Relaxed crystal structures

Rh3InH (Pm-3m), relaxed in r2SCAN:
{"group": "Pm-3m", "cell": {"a": 3.969}, "sites": [["Rh", "3c", 0, 0.5, 0.5], ["In", "1a", 0, 0, 0], ["H", "1b", 0.5, 0.5, 0.5]]}

MgNi3H (Pm-3m), relaxed in r2SCAN:
{"group": "Pm-3m", "cell": {"a": 3.65}, "sites": [["Ni", "3c", 0, 0.5, 0.5], ["Mg", "1a", 0, 0, 0], ["H", "1b", 0.5, 0.5, 0.5]]}

PdCu3H (Pm-3m), relaxed in r2SCAN:
{"group": "Pm-3m", "cell": {"a": 3.729}, "sites": [["Cu", "3c", 0, 0.5, 0.5], ["Pd", "1a", 0, 0, 0], ["H", "1b", 0.5, 0.5, 0.5]]}

Cu4H (Pm-3m), relaxed in r2SCAN:
{"group": "Pm-3m", "cell": {"a": 3.649}, "sites": [["Cu", "3c", 0, 0.5, 0.5], ["Cu", "1a", 0, 0, 0], ["H", "1b", 0.5, 0.5, 0.5]]}

Na3H2 (Pm-3m), relaxed in r2SCAN:
{"group": "Pm-3m", "cell": {"a": 4.621}, "sites": [["Na", "3c", 0, 0.5, 0.5], ["H", "1a", 0, 0, 0], ["H", "1b", 0.5, 0.5, 0.5]]}

Ni3CdH (Pm-3m), relaxed in r2SCAN:
{"group": "Pm-3m", "cell": {"a": 3.723}, "sites": [["Ni", "3c", 0, 0.5, 0.5], ["Cd", "1a", 0, 0, 0], ["H", "1b", 0.5, 0.5, 0.5]]}
